Relaxed structures from a DFT study of interstitial O near the interface of amorphous Al2O3 on amorphous InGa3Zn2O8

They can include metastable forms and reference structures, such as a clean host or a free molecule. Learned potentials proposed many of the starting structures, and made any amorphous part.

A periodic cell (Al52Ga30In10O159Zn20, charge +1, net moment 1 μB), relaxed in r2SCAN:
271
Lattice="11 0 0 0 11 0 0 0 25.3497" pbc="T T T"
Ga 8.255 3.863 0.086
O 7.806 9.381 0.208
O 0.224 9.816 0.223
In 2.616 3.942 0.281
Zn 7.247 0.252 0.585
Zn 3.562 0.684 0.669
O 5.591 7.187 0.737
Ga 9.52 8.979 0.948
Ga 5.553 5.266 0.974
Ga 3.358 7.333 1.018
O 5.751 3.191 1.175
O 3.676 5.46 1.157
O 1.441 7.653 1.198
O 8.837 5.157 1.317
In 10.903 6.09 1.319
O 9.173 2.714 1.486
O 8.793 1.463 1.721
O 2.746 2.373 1.72
O 3.243 10.137 1.731
O 0.328 0.794 1.751
Zn 0.591 2.662 1.81
Zn 1.372 9.755 1.877
O 6.278 0.402 2.265
O 9.806 7.608 2.337
O 9.038 10.181 2.309
Ga 6.158 2.185 2.639
O 0.303 4.356 2.616
O 5.988 5.533 2.811
O 3.868 7.829 2.768
Zn 8.182 6.334 2.861
O 7.212 7.984 3.101
Ga 10.198 0.294 3.209
Zn 9.191 3.785 3.292
Ga 5.563 7.327 3.326
Ga 3.816 9.866 3.447
Ga 2.911 2.049 3.546
In 7.282 9.993 3.515
O 0.391 9.764 3.619
O 7.513 2.672 3.76
O 4.716 2.582 3.853
O 0.941 6.687 3.888
Ga 10.668 8.024 3.948
Zn 4.774 4.636 3.957
O 2.879 0.365 4.148
O 10.095 1.914 4.245
Ga 1.224 4.814 4.182
O 8.804 5.306 4.388
Zn 2.766 7.147 4.359
O 5.394 9.725 4.375
O 1.801 2.969 4.631
O 3.087 5.225 4.697
O 8.709 10.796 4.891
O 2.93 8.932 5.039
Ga 8.315 1.65 5.107
Zn 1.576 10.356 5.116
O 5.097 7.219 5.153
Ga 5.421 2.499 5.62
O 5.913 4.275 5.643
O 10.021 8.025 5.641
O 6.623 1.167 5.913
Zn 10.73 2.858 5.935
O 0.516 4.683 5.926
Ga 4.585 8.859 5.979
In 7.838 5.007 6.237
Zn 4.813 5.883 6.439
O 8.756 2.881 6.486
In 2.423 3.894 6.627
Zn 10.739 6.362 6.624
In 9.193 9.662 6.678
O 0.537 10.317 6.684
O 4.013 2.448 6.781
O 4.536 10.477 6.966
O 7.136 9.241 7.154
Ga 6.319 10.87 7.252
O 0.978 2.428 7.483
O 9.204 5.759 7.531
O 1.374 7.072 7.451
O 6.337 6.052 7.648
Zn 1.539 0.557 7.807
O 3.667 5.117 7.779
O 4.239 8.083 7.79
Ga 0.872 8.757 7.76
O 8.944 0.306 8.073
Ga 4.484 1.949 8.491
In 8.086 2.236 8.481
O 10.142 8.871 8.479
O 6.177 1.193 8.595
Zn 2.92 6.744 8.72
Ga 3.897 9.834 8.68
In 6.228 7.878 8.753
O 2.045 9.618 8.838
O 3.209 0.761 8.947
Ga 5.488 4.872 8.962
O 7.154 4.018 9.066
Ga 0.4 2.741 9.257
Zn 8.804 5.138 9.288
O 9.675 3.235 9.533
O 5.517 9.728 9.627
O 4.555 3.326 9.69
O 0.284 0.89 9.762
O 1.66 3.979 9.798
Ga 9.63 10.938 9.787
Ga 9.531 7.927 9.925
O 4.879 6.34 9.961
O 7.802 7.361 9.982
Zn 1.944 0.08 10.403
O 10.076 6.251 10.401
Zn 6.342 0.24 10.539
O 8.225 1.006 10.545
O 2.107 6.983 10.593
Ga 3.116 3.375 10.83
O 9.833 9.492 10.997
In 0.791 5.434 11.159
O 3.029 9.814 11.302
O 2.48 1.793 11.541
In 9.154 2.587 11.662
Zn 7.896 6.328 11.737
Ga 4.485 6.388 11.768
Ga 2.223 8.314 11.901
O 5.345 1.039 12.016
O 0.017 3.54 11.965
O 3.538 4.715 12.039
O 8.244 4.468 12.133
O 6.126 6.897 12.416
Zn 3.716 0.172 12.517
O 10.315 1.097 12.828
Ga 1.099 1.575 12.809
Ga 9.885 9.12 12.851
O 3.526 7.488 12.965
O 8.54 7.846 12.967
O 0.667 8.348 13.005
O 0.644 5.659 13.278
Ga 6.195 1.88 13.377
O 1.998 0.08 13.484
Ga 6.775 8.249 13.535
O 8.041 2.126 13.606
O 5.999 3.693 13.636
Al 0.081 4.066 13.685
Al 7.837 4.1 13.818
Zn 4.12 4.152 13.761
O 6.585 10.045 13.75
O 1.307 2.865 14.072
Al 0.73 7.069 14.279
O 9.738 10.035 14.438
Ga 9.465 0.95 14.583
O 9.567 4.035 14.586
O 7.524 5.612 14.781
Al 3.774 7.511 14.806
O 4.235 5.717 15.009
O 5.529 1.371 15.084
O 5.794 7.626 15.079
O 3.399 9.312 15.075
Al 2.036 10.485 15.122
O 2.125 6.803 15.263
O 10.366 7.29 15.337
Al 6.498 10.855 15.286
O 3.323 3.441 15.493
Al 5.907 5.8 15.612
Al 8.802 6.503 15.721
Al 1.488 2.521 15.841
O 8.088 0.381 15.894
O 10.572 1.907 15.892
Al 2.59 5.142 15.882
O 2.33 0.965 16.028
Al 9.986 9.006 15.951
O 0.721 9.666 16.029
Al 4.829 2.704 16.145
O 0.894 4.29 16.118
O 8.297 8.226 16.071
Al 9.882 3.577 16.384
O 5.867 4.13 16.459
O 5.778 9.825 16.496
Al 6.624 8.229 16.718
Al 4.112 9.382 16.714
O 8.165 2.877 16.937
O 9.049 5.189 16.924
O 4.128 7.673 17.015
O 6.745 6.384 17.166
Al 7.384 4.423 17.348
Al 8.055 1.217 17.46
O 4.397 1.951 17.64
O 2.725 5.324 17.627
O 2.968 10.213 17.646
O 1.633 2.533 17.806
Al 1.216 9.634 17.759
Al 2.772 1.036 17.909
O 10.262 9.114 18.078
O 10.389 3.463 18.208
Al 1.257 4.355 18.211
Al 2.966 7 18.153
O 1.495 7.972 18.226
O 6.624 0.626 18.317
O 6.936 8.561 18.443
O 9.439 0.808 18.486
Al 0.008 1.803 18.547
O 0.202 5.749 18.543
O 0.972 0.2 18.597
Al 9.562 5.064 18.937
Al 7.337 6.857 18.912
Al 10.843 7.442 18.928
O 7.596 4.786 19.073
O 9.081 6.873 19.091
Al 5.225 1.561 19.186
Al 9.525 10.229 19.33
Al 6.466 10.081 19.358
O 3.507 0.942 19.658
O 4.829 9.359 19.678
O 3.536 6.83 19.8
O 1.918 4.266 20.037
O 6.043 2.928 20.097
O 6.046 6.463 20.075
O 8.032 10.054 20.233
O 0.523 1.876 20.276
Al 1.036 0.133 20.484
Al 6.234 4.717 20.474
O 5.826 0.476 20.62
O 2.181 9.75 20.596
O 9.9 4.686 20.661
O 0.285 7.49 20.653
Al 4.982 7.835 20.659
Al 3.853 10.477 20.665
Al 2.998 5.488 20.786
O 10.502 10.283 20.768
Al 1.35 3.058 21.213
O 4.439 4.594 21.345
Al 6.663 1.848 21.43
Al 0.131 5.836 21.516
Al 1.809 8.14 21.524
O 6.314 8.549 21.687
O 1.883 6.236 21.936
O 3.653 8.223 21.899
Al 7.674 9.548 21.895
O 8.327 2.344 21.959
O 7.25 4.882 22.006
Al 8.955 4.251 22.12
O 2.729 2.42 22.208
O 1.052 0.348 22.298
O 0.509 3.969 22.441
O 3.984 10.947 22.483
Al 4.196 3.337 22.557
Al 10.68 10.121 22.583
O 9.827 6.034 22.72
O 9.156 9.028 22.729
O 5.683 2.416 22.804
O 7.186 0.065 22.896
Al 2.525 0.808 23.028
O 0.855 8.761 23.041
Al 8.494 1.336 23.432
Al 6.592 5.786 23.39
O 5.016 6.391 23.437
Al 9.284 7.444 23.54
Al 4.235 7.916 23.498
Al 5.441 10.793 23.501
O 9.983 0.454 23.866
O 9.314 3.803 23.915
Al 0.07 3.889 24.106
O 7.617 7.085 24.056
O 5.393 9.151 24.176
O 4.095 3.433 24.334
O 2.138 0.558 24.702
Al 5.745 2.62 24.715
O 2.906 7.992 24.656
O 7.554 2.023 24.808
O 6.609 4.589 24.769
Al 1.066 8.318 24.791
O 5.227 0.843 24.943
O 10.261 7.597 25.022
O 0.501 2.515 25.12
O 0.923 5.075 25.108
Al 6.605 8.189 25.056
Al 0.377 0.666 25.186

A periodic cell (Al52Ga30In10O159Zn20, charge +2), relaxed in r2SCAN:
271
Lattice="11 0 0 0 11 0 0 0 25.3497" pbc="T T T"
Ga 8.287 3.785 0.138
O 7.887 9.399 0.216
O 0.222 9.823 0.208
In 2.613 4.015 0.347
Zn 7.699 0.362 0.743
Zn 3.518 0.684 0.678
O 5.591 7.231 0.713
Ga 9.573 9.024 0.949
Ga 5.588 5.29 0.963
Ga 3.428 7.383 1.02
O 8.893 2.218 1.174
O 5.785 3.203 1.181
O 3.727 5.505 1.185
O 1.49 7.695 1.204
In 10.991 6.108 1.321
O 8.926 5.014 1.46
O 2.806 2.36 1.7
O 3.284 10.089 1.705
O 0.51 0.741 1.751
Zn 0.638 2.651 1.803
Zn 1.403 9.759 1.864
O 6.349 0.406 2.162
O 9.049 10.481 2.176
O 9.682 2.408 2.317
O 9.833 7.674 2.331
O 0.824 4.447 2.404
Ga 6.174 2.149 2.611
O 6.046 5.558 2.801
Zn 8.238 6.438 2.848
O 3.907 7.826 2.799
O 7.22 8.05 2.993
Ga 10.316 0.365 3.206
Zn 8.825 3.891 3.259
Ga 5.606 7.342 3.348
Ga 3.821 9.855 3.439
Ga 2.955 2.037 3.525
In 7.279 10.038 3.469
O 0.387 9.756 3.605
O 7.512 2.543 3.822
O 4.759 2.559 3.845
Zn 4.816 4.62 3.916
O 0.944 6.683 3.883
Ga 10.696 8.032 3.973
O 2.86 0.35 4.111
Ga 1.335 4.81 4.15
Zn 2.759 7.175 4.341
O 8.748 5.37 4.402
O 5.401 9.759 4.358
O 10.243 1.606 4.605
O 1.897 3 4.619
O 3.179 5.288 4.737
O 8.602 10.665 4.935
O 2.951 8.934 5.052
Zn 1.574 10.366 5.123
Ga 8.384 1.547 5.191
O 5.233 7.261 5.186
Ga 5.471 2.486 5.617
O 5.92 4.274 5.611
O 10.044 7.986 5.658
O 0.552 4.682 5.88
O 6.667 1.174 6.006
Zn 10.715 2.898 6.007
Ga 4.623 8.881 5.981
In 7.811 5.001 6.272
Zn 4.775 5.891 6.384
O 8.743 2.91 6.5
In 2.443 3.857 6.633
Zn 10.761 6.329 6.622
In 9.169 9.602 6.691
O 0.557 10.283 6.7
O 4.051 2.442 6.774
O 4.567 10.476 6.986
O 7.126 9.196 7.219
Ga 6.354 10.849 7.314
O 0.991 2.451 7.515
O 9.21 5.755 7.535
O 1.371 7.048 7.479
O 6.303 6.041 7.615
Zn 1.5 0.559 7.812
O 3.689 5.113 7.764
O 4.238 8.072 7.781
Ga 0.876 8.739 7.781
O 8.909 0.291 8.055
Ga 4.477 1.914 8.485
In 8.072 2.232 8.484
O 10.137 8.87 8.494
O 6.171 1.178 8.651
Zn 2.93 6.752 8.724
Ga 3.89 9.818 8.682
In 6.213 7.858 8.78
O 3.182 0.741 8.926
Ga 5.439 4.854 8.935
O 2.049 9.564 8.884
O 7.14 4.047 9.004
Ga 0.393 2.745 9.289
Zn 8.805 5.151 9.312
O 9.659 3.237 9.532
O 5.503 9.707 9.649
O 0.271 0.876 9.742
O 4.543 3.305 9.677
O 1.666 3.979 9.804
Ga 9.614 10.921 9.769
O 4.874 6.328 9.946
Ga 9.528 7.91 9.935
O 7.815 7.269 9.956
Zn 1.935 0.061 10.399
O 10.127 6.246 10.373
O 8.223 0.999 10.539
Zn 6.328 0.23 10.561
O 2.176 6.964 10.627
Ga 3.116 3.355 10.832
O 9.796 9.48 10.996
In 0.823 5.434 11.166
O 3.028 9.819 11.322
O 2.463 1.779 11.534
In 9.144 2.569 11.664
Ga 4.428 6.395 11.749
Zn 7.844 6.312 11.751
Ga 2.218 8.325 11.918
O 5.329 1.047 12.021
O 0.009 3.528 11.95
O 3.526 4.702 12.035
O 8.23 4.458 12.126
O 6.081 6.912 12.391
Zn 3.707 0.175 12.53
O 10.305 1.091 12.83
Ga 1.088 1.57 12.81
Ga 9.861 9.103 12.847
O 3.503 7.481 12.987
O 8.508 7.834 12.959
O 0.647 8.336 12.998
O 0.646 5.645 13.278
Ga 6.184 1.879 13.381
O 1.982 0.077 13.486
Ga 6.742 8.249 13.522
O 8.031 2.122 13.606
O 5.991 3.691 13.639
Al 0.064 4.056 13.667
O 6.569 10.044 13.746
Al 7.829 4.089 13.817
Zn 4.113 4.152 13.759
O 1.289 2.861 14.075
Al 0.725 7.059 14.274
O 9.726 10.024 14.431
Ga 9.456 0.941 14.581
O 9.561 4.033 14.583
O 7.515 5.602 14.778
Al 3.759 7.501 14.82
O 4.222 5.707 15.016
O 5.521 1.366 15.086
O 5.786 7.617 15.075
O 3.384 9.308 15.074
Al 2.019 10.476 15.118
O 2.109 6.792 15.276
O 10.357 7.28 15.326
Al 6.49 10.851 15.284
O 3.309 3.43 15.49
Al 5.897 5.788 15.607
Al 8.796 6.491 15.711
Al 1.473 2.506 15.841
O 8.082 0.373 15.891
O 10.562 1.898 15.894
Al 2.58 5.128 15.882
Al 9.974 8.994 15.937
O 2.318 0.949 16.031
O 0.708 9.655 16.029
Al 4.817 2.698 16.142
O 0.881 4.277 16.143
O 8.292 8.213 16.071
Al 9.878 3.572 16.382
O 5.858 4.12 16.459
O 5.772 9.818 16.495
Al 6.618 8.22 16.708
Al 4.104 9.381 16.704
O 8.162 2.873 16.933
O 9.047 5.187 16.926
O 4.114 7.669 17.001
O 6.736 6.374 17.163
Al 7.375 4.416 17.343
Al 8.053 1.213 17.454
O 4.383 1.943 17.636
O 2.713 5.312 17.629
O 2.965 10.198 17.656
O 1.62 2.514 17.808
Al 1.207 9.622 17.756
Al 2.762 1.025 17.907
Al 2.953 6.992 18.134
O 10.251 9.099 18.084
O 10.38 3.454 18.217
Al 1.247 4.332 18.201
O 1.479 7.958 18.227
O 6.619 0.625 18.309
O 6.93 8.551 18.437
O 9.429 0.797 18.489
O 0.963 0.184 18.598
Al 10.998 1.79 18.551
O 0.196 5.734 18.576
Al 9.541 5.041 18.945
Al 7.325 6.844 18.902
Al 10.826 7.439 18.915
O 7.59 4.779 19.071
O 9.075 6.864 19.097
Al 5.213 1.565 19.178
Al 6.464 10.082 19.337
Al 9.518 10.218 19.331
O 3.489 0.941 19.656
O 4.838 9.343 19.693
O 3.53 6.822 19.78
O 1.91 4.243 20.029
O 6.028 2.926 20.097
O 6.036 6.449 20.065
O 8.02 10.033 20.235
O 0.518 1.859 20.279
Al 1.045 0.116 20.477
Al 6.226 4.708 20.487
O 5.801 0.47 20.601
Al 4.965 7.804 20.645
O 2.198 9.73 20.597
O 9.865 4.676 20.672
Al 2.994 5.468 20.75
O 0.273 7.467 20.654
Al 3.869 10.49 20.663
O 10.51 10.254 20.762
Al 1.355 3.034 21.218
O 4.426 4.604 21.349
Al 6.628 1.84 21.435
Al 0.108 5.788 21.533
Al 1.821 8.142 21.53
O 6.322 8.501 21.678
O 8.306 2.338 21.946
O 1.867 6.236 21.885
O 3.663 8.174 21.906
Al 7.67 9.537 21.903
O 7.243 4.881 22.018
Al 8.927 4.208 22.131
O 2.73 2.426 22.234
O 1.062 0.337 22.286
O 0.497 3.97 22.423
O 3.986 10.92 22.472
Al 4.182 3.373 22.595
Al 10.685 10.12 22.581
O 9.823 6.032 22.733
O 9.161 9.027 22.73
O 5.658 2.431 22.803
O 7.161 0.059 22.854
Al 2.539 0.796 23.026
O 0.861 8.75 23.034
Al 8.469 1.306 23.402
Al 6.645 5.793 23.424
O 5.057 6.388 23.438
Al 4.279 7.921 23.504
Al 5.429 10.826 23.534
Al 9.312 7.45 23.559
O 9.974 0.45 23.85
O 9.309 3.789 23.929
Al 0.073 3.892 24.101
O 7.643 7.117 24.079
O 5.443 9.162 24.151
O 4.105 3.521 24.365
O 2.938 8 24.646
O 2.115 0.534 24.683
O 7.488 1.954 24.747
Al 5.702 2.584 24.732
O 6.693 4.635 24.825
Al 1.099 8.318 24.785
O 5.075 0.891 24.896
O 0.943 5.114 25.031
O 10.307 7.583 25.033
O 0.484 2.521 25.131
Al 6.652 8.243 25.079
Al 0.384 0.681 25.163

A periodic cell (Al52Ga30In10O159Zn20, charge +2), relaxed in r2SCAN:
271
Lattice="11 0 0 0 11 0 0 0 25.3497" pbc="T T T"
Ga 8.333 3.825 0.077
In 2.611 3.936 0.242
O 7.831 9.355 0.194
O 0.21 9.824 0.222
Zn 7.495 0.265 0.725
Zn 3.552 0.696 0.691
O 5.606 7.15 0.713
O 9.592 2.545 0.894
Ga 9.534 9.023 0.929
Ga 5.559 5.24 0.993
Ga 3.347 7.308 1.032
O 5.732 3.218 1.191
O 3.67 5.444 1.164
O 1.442 7.678 1.217
In 10.918 6.116 1.374
O 8.793 5.036 1.46
O 0.388 0.822 1.726
O 2.743 2.385 1.717
Zn 0.575 2.712 1.715
O 3.243 10.136 1.742
Zn 1.369 9.791 1.87
O 8.821 2.205 2
O 8.955 10.455 2.135
O 6.299 0.443 2.247
O 9.76 7.681 2.332
Ga 6.154 2.209 2.644
O 0.294 4.358 2.603
O 5.973 5.55 2.84
O 3.86 7.818 2.772
Zn 8.158 6.387 2.878
Ga 10.2 0.389 3.145
O 7.183 8.031 3.077
Zn 8.938 3.791 3.213
Ga 5.547 7.34 3.356
Ga 2.879 2.055 3.537
Ga 3.781 9.88 3.462
In 7.243 10.033 3.514
O 0.307 9.801 3.582
O 4.685 2.582 3.849
O 0.887 6.688 3.84
O 7.385 2.679 3.934
Zn 4.726 4.635 3.947
Ga 10.644 8.052 3.953
O 2.824 0.372 4.147
Ga 1.188 4.805 4.178
O 10.076 1.858 4.336
Zn 2.715 7.158 4.33
O 8.752 5.289 4.376
O 5.358 9.743 4.38
O 1.785 2.984 4.638
O 3.053 5.255 4.702
O 8.654 10.746 4.894
O 2.884 8.935 5.032
Zn 1.512 10.37 5.096
Ga 8.311 1.606 5.175
O 5.1 7.246 5.18
Ga 5.432 2.495 5.601
O 9.998 8.007 5.642
O 5.854 4.294 5.652
O 0.49 4.695 5.929
O 6.611 1.155 5.979
Zn 10.705 2.87 5.95
Ga 4.542 8.873 5.99
In 7.783 4.973 6.238
Zn 4.762 5.897 6.432
O 8.733 2.888 6.518
In 2.411 3.88 6.621
Zn 10.715 6.359 6.636
In 9.151 9.639 6.683
O 0.504 10.313 6.68
O 4.012 2.45 6.769
O 4.511 10.474 6.987
O 7.106 9.219 7.186
Ga 6.296 10.851 7.302
O 1.343 7.075 7.443
O 0.961 2.433 7.485
O 9.158 5.762 7.508
O 6.298 6.05 7.639
Zn 1.511 0.556 7.802
O 3.641 5.123 7.78
O 4.202 8.079 7.801
Ga 0.845 8.762 7.758
O 8.909 0.297 8.069
Ga 4.46 1.942 8.479
In 8.059 2.228 8.499
O 10.112 8.863 8.475
O 6.152 1.189 8.634
Zn 2.89 6.752 8.721
Ga 3.865 9.83 8.701
In 6.2 7.87 8.77
O 2.01 9.617 8.843
O 3.179 0.763 8.944
O 7.134 4.04 9.033
Ga 5.445 4.869 8.955
Ga 0.38 2.745 9.259
Zn 8.784 5.146 9.287
O 9.653 3.245 9.532
O 5.499 9.724 9.631
O 4.538 3.322 9.68
O 0.258 0.893 9.757
O 1.65 3.976 9.794
Ga 9.61 10.932 9.779
Ga 9.513 7.921 9.927
O 4.87 6.34 9.963
O 7.794 7.311 9.969
Zn 1.918 0.088 10.404
O 10.091 6.241 10.351
O 8.213 1.007 10.545
Zn 6.321 0.24 10.55
O 2.104 6.983 10.589
Ga 3.105 3.371 10.828
O 9.811 9.485 10.991
In 0.789 5.432 11.152
O 3.02 9.82 11.288
O 2.471 1.791 11.541
In 9.151 2.577 11.664
Zn 7.871 6.316 11.744
Ga 4.471 6.385 11.769
Ga 2.218 8.319 11.893
O 5.335 1.039 12.026
O 0.014 3.532 11.956
O 3.532 4.71 12.036
O 8.245 4.463 12.135
O 6.113 6.9 12.417
Zn 3.706 0.172 12.513
O 10.314 1.094 12.829
Ga 1.096 1.576 12.814
Ga 9.88 9.113 12.844
O 3.516 7.489 12.962
O 8.536 7.837 12.96
O 0.663 8.345 12.995
O 0.64 5.655 13.268
Ga 6.196 1.875 13.381
O 1.991 0.076 13.482
Ga 6.774 8.25 13.533
O 8.043 2.124 13.61
O 6.002 3.689 13.637
Al 0.075 4.063 13.671
Zn 4.123 4.146 13.756
Al 7.84 4.091 13.821
O 6.597 10.045 13.752
O 1.303 2.87 14.076
Al 0.735 7.065 14.268
O 9.743 10.028 14.431
Ga 9.47 0.945 14.583
O 9.573 4.034 14.59
O 7.53 5.603 14.786
Al 3.774 7.507 14.802
O 4.24 5.713 15.004
O 5.54 1.367 15.089
O 5.803 7.622 15.078
O 3.399 9.31 15.068
Al 2.033 10.479 15.117
O 2.127 6.795 15.259
O 10.375 7.284 15.331
Al 6.51 10.854 15.288
O 3.327 3.434 15.491
Al 5.91 5.795 15.61
Al 8.814 6.493 15.716
Al 1.493 2.51 15.842
O 8.102 0.374 15.898
O 10.58 1.9 15.893
Al 2.6 5.135 15.877
Al 9.991 8.999 15.936
O 2.337 0.953 16.028
O 0.723 9.659 16.034
Al 4.836 2.7 16.143
O 0.902 4.282 16.145
O 8.309 8.216 16.073
Al 9.893 3.571 16.385
O 5.872 4.127 16.459
O 5.789 9.822 16.498
Al 6.633 8.224 16.714
Al 4.12 9.383 16.699
O 8.178 2.874 16.938
O 9.066 5.189 16.931
O 4.136 7.673 17.002
O 6.752 6.378 17.169
Al 7.392 4.42 17.341
Al 8.073 1.214 17.462
O 4.408 1.945 17.638
O 2.736 5.323 17.622
O 2.982 10.201 17.652
O 1.642 2.516 17.808
Al 1.225 9.626 17.762
Al 2.785 1.027 17.909
Al 2.98 6.998 18.14
O 10.273 9.102 18.095
O 10.4 3.455 18.215
Al 1.275 4.338 18.196
O 1.503 7.962 18.233
O 6.642 0.622 18.319
O 6.954 8.555 18.443
O 9.451 0.801 18.498
O 0.984 0.188 18.608
Al 0.022 1.795 18.558
O 0.221 5.735 18.582
Al 9.565 5.04 18.944
Al 7.346 6.848 18.908
Al 10.847 7.441 18.918
O 7.605 4.777 19.071
O 9.096 6.859 19.099
Al 5.238 1.559 19.181
Al 6.485 10.078 19.35
Al 9.539 10.223 19.341
O 3.519 0.939 19.657
O 4.856 9.343 19.699
O 3.569 6.824 19.78
O 1.956 4.245 20.015
O 6.056 2.913 20.106
O 6.067 6.455 20.082
O 8.042 10.042 20.248
O 0.543 1.869 20.288
Al 1.062 0.123 20.49
Al 6.247 4.703 20.473
O 5.825 0.46 20.614
O 2.216 9.742 20.609
O 9.892 4.661 20.669
Al 3.027 5.474 20.749
O 0.288 7.475 20.657
Al 4.989 7.811 20.661
Al 3.893 10.492 20.675
O 10.527 10.261 20.776
Al 1.404 3.042 21.207
O 4.455 4.589 21.341
Al 6.663 1.821 21.44
Al 0.138 5.789 21.529
Al 1.833 8.155 21.538
O 6.337 8.528 21.691
O 1.899 6.26 21.87
O 3.676 8.188 21.913
Al 7.689 9.553 21.917
O 8.329 2.318 21.965
O 7.258 4.864 22.004
Al 8.934 4.193 22.102
O 2.765 2.399 22.22
O 1.076 0.341 22.301
O 0.597 4.036 22.402
O 4.011 10.926 22.488
Al 4.226 3.333 22.563
Al 10.7 10.125 22.596
O 9.856 6.034 22.73
O 9.173 9.031 22.745
O 5.711 2.411 22.817
O 7.186 0.06 22.901
Al 2.553 0.783 23.046
O 0.868 8.751 23.046
Al 6.631 5.756 23.409
O 5.056 6.384 23.425
Al 8.497 1.321 23.452
Al 9.309 7.44 23.55
Al 4.253 7.902 23.52
Al 5.445 10.803 23.553
O 10.007 0.468 23.868
O 9.363 3.768 23.866
Al 0.123 3.927 24.061
O 7.643 7.069 24.058
O 5.416 9.137 24.176
O 4.138 3.491 24.328
O 2.161 0.441 24.702
Al 5.749 2.61 24.739
O 2.91 7.953 24.661
O 6.676 4.556 24.777
Al 1.071 8.314 24.804
O 5.157 0.88 24.936
O 7.56 1.954 24.868
O 0.759 2.545 24.965
O 10.275 7.585 25.04
O 0.894 5.114 25.126
Al 6.627 8.171 25.058
Al 0.418 0.692 25.163
